Relaxed surfaces of Ti11Co4Ga9 (Cmmm)

Miller indices refer to the conventional cell with roughly a = 12.6 Å, b = 18.9 Å, c = 3.0 Å. A slab's termination, or an adsorbate's site, needn't be the most stable one. Unless it was free, the lattice is the bulk crystal's, which may come from another functional.

A (120) slab (8 Co, 18 Ga and 22 Ti atoms), relaxed in RPBE with the first 20 atoms held:
48
Lattice="3.0491 0 0 0 31.7836 0 0 0 24.0911" pbc="T T F"
Co 1.525 13.132 10.561
Ti 0 11.245 10.829
Ga 1.525 25.05 10.771
Ti 0 27.367 11.001
Co 1.525 4.69 11.223
Ga 1.525 8.864 11.163
Ti 0 17.777 11.582
Ti 0 22.758 11.609
Ga 1.525 20.315 11.774
Ti 0 14.482 12.049
Ti 0 6.497 12.102
Ga 1.525 0.664 12.378
Ti 0 30.005 12.542
Ti 0 3.202 12.569
Co 1.525 16.29 12.928
Ga 1.525 12.115 12.988
Ti 0 25.396 13.15
Ti 0 9.734 13.323
Ga 1.525 27.713 13.38
Co 1.525 7.847 13.59
Ga 1.525 19.17 7.234
Co 1.525 15.368 7.382
Ti 0 17.08 8.28
Ga 1.525 11.437 8.43
Ti 0 13.977 8.733
Ti 0 9.095 8.902
Ti 0 20.321 9.302
Ga 1.525 6.785 9.402
Ga 1.525 22.564 9.368
Ti 0 4.462 9.48
Co 1.525 18.49 9.789
Ga 1.525 29.45 10.042
Ga 1.525 2.244 10.112
Ga 1.525 15.839 10.226
Ti 0 31.719 10.198
Ga 1.525 5.128 13.922
Ti 0 21.008 13.936
Ga 1.525 18.722 14.066
Ga 1.525 23.298 14.115
Co 1.525 2.368 14.436
Ti 0 0.611 14.635
Ti 0 16.496 14.668
Ga 1.525 14.178 14.757
Ti 0 11.861 15.252
Ti 0 7.036 15.368
Ga 1.525 9.528 15.737
Ti 0 3.888 15.82
Co 1.525 5.551 16.697

A (120) slab (8 Co, 18 Ga and 22 Ti atoms), relaxed in RPBE with the first 32 atoms held:
48
Lattice="3.0491 0 0 0 31.7836 0 0 0 24.0911" pbc="T T F"
Ga 1.525 19.17 5.984
Co 1.525 15.368 6.132
Ti 0 17.08 7.03
Ga 1.525 11.437 7.18
Ti 0 13.977 7.483
Ti 0 9.095 7.652
Ti 0 20.321 8.052
Ga 1.525 22.564 8.118
Ti 0 4.462 8.23
Ga 1.525 6.785 8.152
Co 1.525 18.49 8.539
Ga 1.525 29.45 8.792
Ga 1.525 2.244 8.862
Ti 0 31.719 8.948
Ga 1.525 15.839 8.976
Co 1.525 13.132 9.311
Ga 1.525 25.05 9.521
Ti 0 11.245 9.579
Ti 0 27.367 9.751
Ga 1.525 8.864 9.913
Co 1.525 4.69 9.973
Ti 0 17.777 10.332
Ti 0 22.758 10.359
Ga 1.525 20.315 10.524
Ti 0 14.482 10.799
Ti 0 6.497 10.852
Ga 1.525 0.664 11.128
Ti 0 3.202 11.319
Ti 0 30.005 11.292
Ga 1.525 12.115 11.738
Co 1.525 16.29 11.678
Ti 0 25.396 11.9
Ti 0 9.707 12.135
Ga 1.525 27.821 12.138
Co 1.525 7.796 12.36
Ga 1.525 5.114 12.674
Ti 0 21.01 12.685
Ga 1.525 18.721 12.819
Ga 1.525 23.303 12.867
Co 1.525 2.362 13.186
Ti 0 0.617 13.387
Ti 0 16.49 13.417
Ga 1.525 14.168 13.522
Ti 0 11.837 14.005
Ti 0 7.002 14.138
Ga 1.525 9.493 14.531
Ti 0 3.869 14.577
Co 1.525 5.519 15.473

A (120) slab with OH added as an adsorbate (16 Co, 36 Ga, 1 H, 1 O and 44 Ti atoms), relaxed in RPBE with the first 64 atoms held:
98
Lattice="6.0982 0 0 0 31.7836 0 0 0 24.0911" pbc="T T F"
Ga 1.525 19.17 5.984
Ga 4.574 19.17 5.984
Co 1.525 15.368 6.132
Co 4.574 15.368 6.132
Ti 0 17.08 7.03
Ti 3.049 17.08 7.03
Ga 1.525 11.437 7.18
Ga 4.574 11.437 7.18
Ti 0 13.977 7.483
Ti 3.049 13.977 7.483
Ti 0 9.095 7.652
Ti 3.049 9.095 7.652
Ti 0 20.321 8.052
Ti 3.049 20.321 8.052
Ga 1.525 22.564 8.118
Ga 4.574 22.564 8.118
Ti 0 4.462 8.23
Ti 3.049 4.462 8.23
Ga 1.525 6.785 8.152
Ga 4.574 6.785 8.152
Co 1.525 18.49 8.539
Co 4.574 18.49 8.539
Ga 1.525 29.45 8.792
Ga 4.574 29.45 8.792
Ga 1.525 2.244 8.862
Ga 4.574 2.244 8.862
Ti 0 31.719 8.948
Ti 3.049 31.719 8.948
Ga 1.525 15.839 8.976
Ga 4.574 15.839 8.976
Co 1.525 13.132 9.311
Co 4.574 13.132 9.311
Ga 1.525 25.05 9.521
Ga 4.574 25.05 9.521
Ti 0 11.245 9.579
Ti 3.049 11.245 9.579
Ti 0 27.367 9.751
Ti 3.049 27.367 9.751
Ga 1.525 8.864 9.913
Ga 4.574 8.864 9.913
Co 1.525 4.69 9.973
Co 4.574 4.69 9.973
Ti 0 17.777 10.332
Ti 3.049 17.777 10.332
Ti 0 22.758 10.359
Ti 3.049 22.758 10.359
Ga 1.525 20.315 10.524
Ga 4.574 20.315 10.524
Ti 0 14.482 10.799
Ti 3.049 14.482 10.799
Ti 0 6.497 10.852
Ti 3.049 6.497 10.852
Ga 1.525 0.664 11.128
Ga 4.574 0.664 11.128
Ti 0 3.202 11.319
Ti 3.049 3.202 11.319
Ti 0 30.005 11.292
Ti 3.049 30.005 11.292
Ga 1.525 12.115 11.738
Ga 4.574 12.115 11.738
Co 1.525 16.29 11.678
Co 4.574 16.29 11.678
Ti 0 25.396 11.9
Ti 3.049 25.396 11.9
Ti 0 9.71 12.133
Ti 3.049 9.709 12.133
Ga 4.574 27.828 12.135
Ga 1.524 27.854 12.149
Co 1.524 7.8 12.359
Co 4.574 7.8 12.361
Ga 1.525 5.125 12.664
Ga 4.574 5.117 12.664
Ti 0 21.018 12.685
Ti 3.049 21.017 12.685
Ga 1.524 18.725 12.819
Ga 4.574 18.725 12.819
Ga 1.525 23.308 12.869
Ga 4.573 23.308 12.87
Co 1.523 2.424 13.126
Co 4.575 2.391 13.225
Ti 0 16.493 13.417
Ti 3.049 16.494 13.417
Ti 0.088 0.568 13.458
Ti 2.961 0.567 13.458
Ga 1.525 14.171 13.518
Ga 4.573 14.171 13.519
Ti 0 11.843 14.005
Ti 3.049 11.841 14.005
Ti 3.052 6.998 14.14
Ti 6.096 6.998 14.142
Ti 3.05 3.863 14.547
Ti 6.097 3.863 14.548
Ga 1.524 9.496 14.528
Ga 4.574 9.498 14.529
H 1.527 30.502 14.659
O 1.526 31.48 14.652
Co 1.528 5.518 15.468
Co 4.57 5.528 15.466

A (120) slab with OH added as an adsorbate (16 Co, 36 Ga, 1 H, 1 O and 44 Ti atoms), relaxed in RPBE with the first 64 atoms held:
98
Lattice="6.0982 0 0 0 31.7836 0 0 0 24.0911" pbc="T T F"
Ga 1.525 19.17 5.984
Ga 4.574 19.17 5.984
Co 1.525 15.368 6.132
Co 4.574 15.368 6.132
Ti 0 17.08 7.03
Ti 3.049 17.08 7.03
Ga 1.525 11.437 7.18
Ga 4.574 11.437 7.18
Ti 0 13.977 7.483
Ti 3.049 13.977 7.483
Ti 0 9.095 7.652
Ti 3.049 9.095 7.652
Ti 0 20.321 8.052
Ti 3.049 20.321 8.052
Ga 1.525 22.564 8.118
Ga 4.574 22.564 8.118
Ti 0 4.462 8.23
Ti 3.049 4.462 8.23
Ga 1.525 6.785 8.152
Ga 4.574 6.785 8.152
Co 1.525 18.49 8.539
Co 4.574 18.49 8.539
Ga 1.525 29.45 8.792
Ga 4.574 29.45 8.792
Ga 1.525 2.244 8.862
Ga 4.574 2.244 8.862
Ti 0 31.719 8.948
Ti 3.049 31.719 8.948
Ga 1.525 15.839 8.976
Ga 4.574 15.839 8.976
Co 1.525 13.132 9.311
Co 4.574 13.132 9.311
Ga 1.525 25.05 9.521
Ga 4.574 25.05 9.521
Ti 0 11.245 9.579
Ti 3.049 11.245 9.579
Ti 0 27.367 9.751
Ti 3.049 27.367 9.751
Ga 1.525 8.864 9.913
Ga 4.574 8.864 9.913
Co 1.525 4.69 9.973
Co 4.574 4.69 9.973
Ti 0 17.777 10.332
Ti 3.049 17.777 10.332
Ti 0 22.758 10.359
Ti 3.049 22.758 10.359
Ga 1.525 20.315 10.524
Ga 4.574 20.315 10.524
Ti 0 14.482 10.799
Ti 3.049 14.482 10.799
Ti 0 6.497 10.852
Ti 3.049 6.497 10.852
Ga 1.525 0.664 11.128
Ga 4.574 0.664 11.128
Ti 0 3.202 11.319
Ti 3.049 3.202 11.319
Ti 0 30.005 11.292
Ti 3.049 30.005 11.292
Ga 1.525 12.115 11.738
Ga 4.574 12.115 11.738
Co 1.525 16.29 11.678
Co 4.574 16.29 11.678
Ti 0 25.396 11.9
Ti 3.049 25.396 11.9
Ti 0 9.71 12.133
Ti 3.05 9.71 12.133
Ga 1.525 27.823 12.133
Ga 4.574 27.843 12.136
Co 1.524 7.803 12.36
Co 4.574 7.8 12.359
Ga 1.525 5.119 12.662
Ga 4.574 5.13 12.659
Ti 0 21.015 12.685
Ti 3.049 21.015 12.685
Ga 1.525 18.723 12.82
Ga 4.574 18.723 12.82
Ga 1.524 23.305 12.868
Ga 4.574 23.306 12.867
Co 4.576 2.453 13.11
Co 1.522 2.351 13.238
Ti 0 16.493 13.417
Ti 3.049 16.492 13.416
Ti 3.142 0.562 13.454
Ti 6 0.559 13.457
Ga 1.524 14.171 13.519
Ga 4.574 14.17 13.519
Ti 0 11.841 14.005
Ti 3.049 11.842 14.005
Ti 0.002 6.999 14.141
Ti 3.047 7 14.141
Ti 3.051 3.871 14.54
Ti 6.096 3.874 14.542
Ga 1.524 9.499 14.529
Ga 4.574 9.495 14.528
O 4.569 31.577 14.735
Co 1.526 5.529 15.465
Co 4.572 5.516 15.472
H 4.567 0.086 15.664
